Relaxed structures from a DFT study of an O vacancy near the interface of Al2O3 on GaN(0001)

They can include metastable forms and reference structures, such as a clean host or a free molecule. Learned potentials proposed many of the starting structures, and made any amorphous part.

A periodic cell (Al104Ga150H8N150O157, charge +2), relaxed in HSE06:
569
Lattice="11.037 11.47 0 -11.92 11.47 0 -0.3313 -0.3754 23.6772" pbc="T T T"
N -3.607 5.495 0.034
N 0.799 10.086 0.03
N -8.502 12.353 0.033
N 2.54 3.975 0.069
N -0.517 4.779 0.124
N -4.505 8.555 0.149
N -3.16 13.919 0.136
N 8.306 13.918 0.12
N 2.092 15.469 0.063
N -0.954 16.241 0.148
N -4.045 16.958 0.061
N 0.358 21.516 0.1
N 0.339 1.669 0.214
N 4.75 6.258 0.164
N 1.692 7.053 0.245
N 6.962 8.548 0.154
N -7.562 9.373 0.178
N 3.91 9.359 0.18
N -5.376 11.643 0.24
N 6.104 11.637 0.236
N -0.096 13.153 0.198
N 4.316 17.735 0.172
N -1.423 7.831 0.279
N -2.315 10.888 0.27
N 9.158 10.876 0.302
N 1.248 18.521 0.277
N -1.876 19.282 0.326
Ga 2.55 10.625 0.737
Ga -6.745 12.945 0.707
Ga 4.724 12.951 0.67
Ga -9.779 13.663 0.747
Ga 1.728 13.66 0.697
Ga -4.544 15.201 0.693
Ga 6.92 15.208 0.673
Ga 3.875 15.934 0.745
Ga -1.003 3.005 0.779
Ga 1.231 5.238 0.794
Ga -1.896 6.005 0.798
Ga -4.912 6.748 0.769
Ga 3.485 7.572 0.816
Ga 0.35 8.354 0.826
Ga -5.797 9.823 0.831
Ga 5.669 9.826 0.829
Ga -8.93 10.598 0.788
Ga -0.504 11.334 0.796
Ga -1.426 14.468 0.798
Ga -7.606 15.941 0.756
Ga 0.8 16.697 0.814
Ga -2.333 17.455 0.834
Ga -5.361 18.215 0.777
Ga 3.049 19.04 0.822
Ga -0.957 22.789 0.826
Ga -2.781 9.082 0.877
Ga 8.681 9.072 0.904
Ga -3.607 12.191 0.861
Ga 7.861 12.195 0.862
Ga -0.104 19.79 0.887
N 2.111 2.201 2.698
N -0.974 2.971 2.727
N 4.309 4.487 2.712
N 1.234 5.26 2.735
N -1.862 6.017 2.747
N -4.945 6.79 2.727
N 6.531 6.784 2.735
N -8.935 10.619 2.735
N 2.543 10.623 2.701
N -0.523 11.375 2.736
N -6.735 12.914 2.678
N 4.746 12.913 2.659
N 1.675 13.673 2.669
N -1.415 14.441 2.74
N -4.527 15.195 2.682
N 6.957 15.2 2.671
N 3.867 15.961 2.708
N 3.44 7.562 2.751
N 0.358 8.33 2.759
N -2.752 9.094 2.799
N 8.722 9.086 2.823
N -5.829 9.857 2.765
N 5.65 9.854 2.763
N -3.631 12.161 2.784
N 7.849 12.16 2.785
N 0.791 16.73 2.754
N -2.307 17.478 2.776
N 2.998 19.037 2.758
N -0.089 19.791 2.806
N -0.965 22.839 2.761
Ga 2.994 12.407 3.337
Ga -6.28 14.688 3.348
Ga 5.2 14.687 3.326
Ga 0.347 1.695 3.375
Ga 2.55 3.98 3.371
Ga -0.534 4.752 3.382
Ga -3.636 5.5 3.353
Ga 4.763 6.275 3.359
Ga 1.675 7.045 3.386
Ga -1.417 7.806 3.381
Ga -4.517 8.569 3.402
Ga 6.952 8.567 3.414
Ga -7.602 9.352 3.388
Ga 3.869 9.358 3.368
Ga 0.799 10.113 3.393
Ga -2.294 10.883 3.398
Ga 9.175 10.881 3.411
Ga -5.408 11.653 3.378
Ga 6.065 11.656 3.367
Ga -8.487 12.405 3.364
Ga -0.081 13.165 3.361
Ga -3.191 13.953 3.38
Ga 8.283 13.956 3.372
Ga 2.113 15.443 3.364
Ga -0.971 16.217 3.403
Ga -4.082 16.968 3.373
Ga 4.325 17.742 3.354
Ga 1.239 18.506 3.41
Ga -1.867 19.268 3.415
Ga 0.353 21.576 3.425
N 0.345 1.693 5.329
N 2.54 3.986 5.326
N -0.537 4.751 5.335
N -3.633 5.519 5.304
N 4.757 6.291 5.312
N 1.663 7.045 5.334
N -1.418 7.813 5.329
N -4.515 8.593 5.344
N -7.613 9.358 5.336
N 3.865 9.358 5.319
N 0.782 10.11 5.335
N -2.298 10.887 5.343
N -5.407 11.656 5.325
N 6.073 11.653 5.314
N -8.497 12.408 5.319
N 2.981 12.409 5.296
N -0.095 13.167 5.317
N -3.186 13.945 5.334
N 8.294 13.941 5.328
N -6.281 14.697 5.305
N 5.198 14.696 5.286
N 2.098 15.455 5.322
N -4.077 16.988 5.324
N 4.315 17.762 5.309
N 6.962 8.588 5.355
N 9.181 10.88 5.357
N -0.979 16.222 5.352
N 1.223 18.512 5.355
N -1.862 19.278 5.36
N 0.342 21.576 5.364
Ga 4.313 4.506 5.932
Ga -1.872 6.029 5.95
Ga -4.951 6.798 5.941
Ga 3.43 7.571 5.946
Ga 4.742 12.921 5.941
Ga 6.958 15.212 5.942
Ga 3.873 15.971 5.922
Ga -0.093 -0.085 6
Ga 2.1 2.205 5.978
Ga -0.976 2.967 5.973
Ga 1.221 5.267 5.98
Ga 6.525 6.799 5.958
Ga -8.046 7.566 5.959
Ga 0.341 8.327 5.973
Ga -2.735 9.096 5.964
Ga 8.739 9.092 5.984
Ga -5.845 9.872 5.963
Ga 5.63 9.874 5.959
Ga -8.936 10.628 5.985
Ga 2.543 10.633 5.964
Ga -0.531 11.389 5.982
Ga -3.634 12.155 5.963
Ga 7.84 12.151 5.962
Ga -6.735 12.922 5.959
Ga 1.663 13.672 5.97
Ga -1.413 14.435 5.978
Ga -4.518 15.211 5.962
Ga 0.783 16.73 5.993
Ga -2.313 17.493 5.975
Ga -0.099 19.789 5.999
N 2.09 2.209 7.944
N -0.969 2.959 7.936
N -4.078 3.747 7.891
N 4.307 4.521 7.879
N -1.881 6.032 7.898
N -4.945 6.821 7.884
N 6.531 6.823 7.904
N -8.059 7.58 7.909
N 3.424 7.582 7.896
N 0.338 8.326 7.925
N -2.722 9.103 7.912
N 8.757 9.095 7.935
N -5.855 9.891 7.913
N 5.625 9.891 7.906
N -8.952 10.635 7.937
N 2.527 10.636 7.912
N -0.526 11.386 7.934
N 7.841 12.14 7.916
N -3.639 12.152 7.917
N -6.753 12.933 7.913
N 4.728 12.927 7.888
N 1.649 13.676 7.931
N -1.413 14.431 7.938
N -4.519 15.219 7.916
N 3.867 15.988 7.868
N -2.321 17.497 7.925
N -0.08 -0.093 7.957
N 1.211 5.271 7.952
N 0.767 16.736 7.965
N -0.098 19.787 7.955
Ga -2.759 2.458 8.516
Ga 2.563 3.994 8.532
Ga -3.643 5.535 8.537
Ga -6.714 6.305 8.482
Ga 4.759 6.312 8.494
Ga -4.504 8.62 8.499
Ga 6.966 8.629 8.519
Ga -7.621 9.367 8.544
Ga 3.857 9.375 8.531
Ga -3.189 13.933 8.54
Ga -6.296 14.72 8.513
Ga 5.183 14.707 8.499
Ga 2.124 15.456 8.533
Ga 0.336 1.675 8.613
Ga -0.586 4.763 8.553
Ga 1.669 7.075 8.552
Ga -1.422 7.8 8.563
Ga -10.695 10.087 8.62
Ga 0.782 10.099 8.592
Ga -2.291 10.892 8.562
Ga 9.185 10.885 8.578
Ga -5.414 11.68 8.554
Ga 6.056 11.681 8.559
Ga -8.507 12.407 8.577
Ga 2.979 12.407 8.569
Ga -0.103 13.149 8.611
Ga -1.023 16.224 8.579
Ga -4.086 17.011 8.56
Ga 1.231 18.527 8.581
Ga -1.861 19.263 8.587
N -6.701 6.33 10.405
N 4.769 6.332 10.425
N -4.494 8.675 10.43
N 5.175 14.727 10.431
N -2.764 2.461 10.45
N 2.585 3.998 10.503
N -0.618 4.767 10.526
N -3.673 5.541 10.496
N 1.685 7.061 10.533
N -1.422 7.774 10.515
N 6.975 8.688 10.454
N -7.635 9.386 10.493
N 3.844 9.391 10.47
N -2.276 10.912 10.509
N 9.215 10.895 10.528
N -5.451 11.733 10.517
N 6.022 11.736 10.513
N 2.953 12.404 10.524
N -3.193 13.945 10.481
N -6.309 14.746 10.457
N 2.151 15.458 10.494
N -4.12 17.021 10.526
N -1.856 19.233 10.544
N 0.329 1.646 10.624
N -10.677 10.027 10.595
N 0.787 10.051 10.554
N -8.536 12.413 10.552
N -0.115 13.125 10.604
N -1.058 16.225 10.558
N 1.252 18.501 10.572
Ga -4.1 3.733 11.026
Ga 1.202 5.258 10.956
Ga -5.846 9.919 11.043
Ga -4.533 15.21 11.044
Ga 0.771 16.685 11.003
Ga -1.038 2.951 11.076
Ga 4.355 4.585 11.091
Ga -4.967 6.876 11.052
Ga 6.501 6.895 11.069
Ga -7.99 7.588 11.086
Ga 3.473 7.611 11.072
Ga -2.711 9.133 11.062
Ga 8.764 9.119 11.086
Ga 5.611 9.942 11.076
Ga -6.79 13.008 11.124
Ga -1.455 14.413 11.143
Ga 3.927 16.036 11.056
Ga 2.091 2.238 11.151
Ga 0.323 8.277 11.213
Ga -8.945 10.622 11.213
Ga 2.526 10.624 11.191
Ga -3.643 12.159 11.166
Ga 7.823 12.152 11.157
Ga 4.677 13.008 11.183
Ga 1.669 13.687 11.152
Ga -1.963 6.048 11.254
Ga -11.998 11.273 11.3
Ga -0.523 11.298 11.276
Ga -2.396 17.503 11.271
Ga -0.108 19.705 11.253
H -3.62 12.137 12.708
H 7.864 12.097 12.691
O 1.101 5.091 12.797
O -4.89 7.398 12.814
O 6.568 7.411 12.836
O 0.633 16.466 12.837
O -7.587 7.507 12.889
O 3.848 7.543 12.879
O -2.423 9.039 12.896
O -6.113 9.965 12.868
O 5.291 10.018 12.892
O -7.205 13.522 12.95
O -4.622 14.861 12.877
O 6.873 14.861 12.855
O 4.337 16.257 12.899
O -2.839 20.432 12.917
O -1.088 3.047 13
O 4.279 13.468 12.976
O 1.414 13.879 12.992
O -7.209 16.267 12.978
O 1.893 2.468 13.066
O -2.491 6.193 13.096
O 0.23 7.959 13.108
O -0.274 10.778 13.085
O 2.535 10.84 13.069
O -8.885 10.915 13.127
O -1.521 14.46 13.098
O -2.906 17.613 13.139
O -0.664 22.165 13.108
O -0.215 19.31 13.175
Al 0.537 3.595 13.594
Al -3.334 7.736 13.635
Al 5.189 14.814 13.745
Al -3.792 19.159 13.659
Al -6.149 8.338 13.796
Al 5.273 8.413 13.805
Al -6.271 14.875 13.769
Al 0.124 14.985 13.763
Al -2.746 2.95 13.862
Al 3.979 6.135 13.925
Al 0.836 6.482 13.871
Al -7.27 10.773 13.934
Al -3.201 14.381 13.895
Al 3.606 17.53 13.903
Al 0.398 17.821 13.931
Al -0.934 9.272 14.044
Al 4.113 10.909 13.979
Al -8.613 13.602 14.107
Al -1.342 20.654 14.054
Al 1.122 11.17 14.278
Al -10.368 11.142 14.356
Al 2.532 13.839 14.402
O 8.209 12.818 14.677
O 2.003 17.635 14.729
O -0.39 5.65 14.772
O 2.393 6.228 14.774
O -4.523 8.621 14.846
O -3.3 12.811 14.761
Al -2.166 5.823 14.882
O 6.949 8.635 14.859
O -0.729 16.75 14.871
Al -2.577 17.215 14.906
O 5.073 6.887 15.042
O -7.184 9.374 14.975
O 4.216 9.422 14.995
O 5.132 11.937 15.003
O -6.508 11.984 14.966
O 3.743 15.068 14.998
O 0.328 0.873 15.072
O -6.388 6.84 15.066
O -1.949 7.741 15.083
O -7.808 14.899 15.064
O -2.327 19.09 15.111
O -2.417 4.055 15.162
O 0.703 9.669 15.219
O 9.435 10.21 15.195
O -2.033 10.322 15.228
O 2.677 12.186 15.161
O 0.006 12.286 15.188
O -5.266 14.447 15.223
O 6.283 14.466 15.207
O -2.98 15.52 15.176
O 0.768 3.559 15.323
Al 9.612 11.924 15.311
O -8.989 12.272 15.268
O 1.022 14.598 15.289
O 0.258 21.092 15.278
Al -1.752 12.044 15.353
Al -4.959 12.624 15.554
Al 6.604 12.668 15.572
O -3.948 5.933 15.656
O -4.415 17.424 15.742
Al -3.492 9.628 15.918
Al 7.941 9.649 15.934
Al -4.955 7.319 16.123
Al 6.462 7.337 16.124
Al 0.259 2.202 16.255
Al -3.965 4.226 16.295
Al -4.48 15.695 16.304
Al -0.142 4.928 16.418
Al 2.362 6.424 16.546
O -4.32 11.057 16.496
O 7.338 11.15 16.548
Al -7.522 12.32 16.532
Al 4.092 12.297 16.496
Al 2.062 17.957 16.46
Al 0.245 13.537 16.611
Al -7.359 9.139 16.66
Al 4.014 9.121 16.678
Al 3.921 15.409 16.729
Al -0.551 16.671 16.658
O -1.245 1.417 16.786
O -8.8 8.187 16.817
O -1.569 13.083 16.767
Al -7.638 15.309 16.788
O 0.338 18.19 16.787
O -1.738 5.806 16.937
O 2.507 8.176 16.852
Al 0.97 9.178 16.879
Al 0.508 20.283 16.857
Al -1.865 7.586 17.011
O -2.163 17.333 17.01
Al -2.372 19.099 17.004
O 0.773 6.212 17.091
O -3.509 8.283 17.09
O 7.927 8.32 17.109
O -5.847 12.885 17.174
O 5.738 12.912 17.195
O 3.392 13.813 17.284
O 3.252 5.168 17.437
O -6.118 8.048 17.362
O 5.284 8.022 17.358
O -0.692 8.865 17.416
O -7.534 10.729 17.449
O -6.035 15.885 17.397
O 5.501 15.971 17.368
O 2.772 16.658 17.404
O -1.191 20.341 17.442
O 3.986 10.737 17.454
O -8.231 13.762 17.492
O -0.256 15.166 17.485
O -0.061 3.438 17.57
O -2.937 3.785 17.773
O -3.423 15.311 17.773
Al -4.834 11.795 18.025
Al -2.44 13.908 18.009
Al -1.86 2.448 18.072
Al 6.749 11.865 18.078
O 1.054 12.902 18.131
O -9.919 9.656 18.511
O 1.56 9.884 18.461
Al -2.394 5.357 18.663
O -3.451 12.596 18.681
Al -2.854 16.831 18.715
O 8.105 12.65 18.802
O -1.774 7.209 18.985
Al 2.882 13.78 18.978
Al -6.38 7.654 19.069
Al 5.065 7.666 19.084
Al -1.208 9.292 19.097
O -2.238 18.713 19.067
Al -1.655 20.688 19.128
O -5.623 10.785 19.24
O 5.94 10.797 19.226
Al 1.085 11.468 19.199
Al -5.993 16.112 19.201
Al 5.472 16.092 19.193
O -1.013 22.489 19.22
Al -7.451 10.598 19.318
Al 4.106 10.652 19.349
O -0.64 11.023 19.266
Al -8.444 13.812 19.292
Al -0.119 14.935 19.348
Al 0.296 3.501 19.439
O 2.136 3.585 19.356
Al 2.916 5.303 19.355
O 4.661 5.982 19.435
O 3.742 8.812 19.409
O -2.803 10.117 19.356
O 8.739 10.12 19.433
O -8.809 12.006 19.407
O -1.396 13.687 19.436
O 1.722 15.121 19.402
Al 2.507 16.752 19.383
O 4.215 17.463 19.402
O 1.193 18.037 19.447
O -0.784 2.098 19.505
O -0.793 4.933 19.48
O 1.703 6.633 19.519
O -7.725 8.761 19.461
Al -10.353 11.072 19.466
O -1.223 16.426 19.452
Al 1.939 8.453 19.641
Al -2.07 11.962 19.649
O 2.96 12.066 19.59
O -3.923 5.195 19.69
Al 9.458 11.928 19.711
O 4.384 14.735 19.67
O -4.369 16.675 19.723
Al 1.519 19.787 19.701
Al -0.184 6.654 19.777
O -6.975 14.708 19.785
O -4.972 8.102 19.948
O 6.497 8.106 19.94
Al -4.379 9.7 19.867
Al 7.131 9.692 19.874
Al -0.67 18.104 19.871
O 0.118 8.497 20.048
O -0.329 19.939 20.147
O 1.132 11.201 21.122
O 0.535 3.641 21.323
O 3.09 5.055 21.282
O -7.606 10.646 21.259
O 3.986 10.616 21.309
O -10.365 11.051 21.268
O 6.306 13.551 21.349
O 0.091 15.076 21.299
O 2.619 16.608 21.304
O -2.572 12.101 21.392
O 8.917 12.084 21.436
O -5.131 13.516 21.389
O -8.589 13.65 21.395
O -0.684 6.323 21.541
O -9.428 8.551 21.508
O 2.036 8.67 21.459
O 2.983 13.745 21.548
O 5.377 16.241 21.525
O -2.506 3.842 21.583
Al -3.864 5.126 21.639
O -4.241 9.772 21.634
O 7.247 9.754 21.643
Al -6.555 14.433 21.646
Al 4.813 14.404 21.563
O -2.943 15.319 21.604
O -6.074 16.25 21.581
O -1.149 17.761 21.598
O -3.446 6.918 21.721
O -6.632 7.639 21.748
O 4.822 7.632 21.73
O -1.441 9.263 21.724
Al 2.729 11.921 21.668
Al -4.29 16.603 21.688
O -3.907 18.388 21.742
Al 0.479 9.602 21.76
Al -8.823 11.874 21.828
Al 1.802 15.102 21.839
O -1.888 20.696 21.798
Al 2.228 3.612 21.868
Al -0.878 4.537 21.922
Al -4.829 8.068 21.892
Al 6.625 8.069 21.897
Al -3.521 13.594 21.934
Al 7.914 13.593 21.916
Al -1.297 15.96 21.95
Al 0.021 20.914 21.874
Al 4.486 5.883 21.979
Al -7.806 8.987 21.999
Al 3.661 9.004 22.004
Al 4.052 17.358 21.993
Al -1.836 7.525 22.129
Al -2.702 10.476 22.128
Al 8.771 10.459 22.165
Al -2.307 18.967 22.186
H -0.024 1.274 22.874
H 1.35 6.711 22.905
H 5.812 11.231 22.895
H -5.652 11.252 22.9
H -0.453 12.764 22.857
H 0.908 18.172 22.937
N 2.658 11.975 23.644
N -6.663 14.323 23.645
N 4.827 14.334 23.65
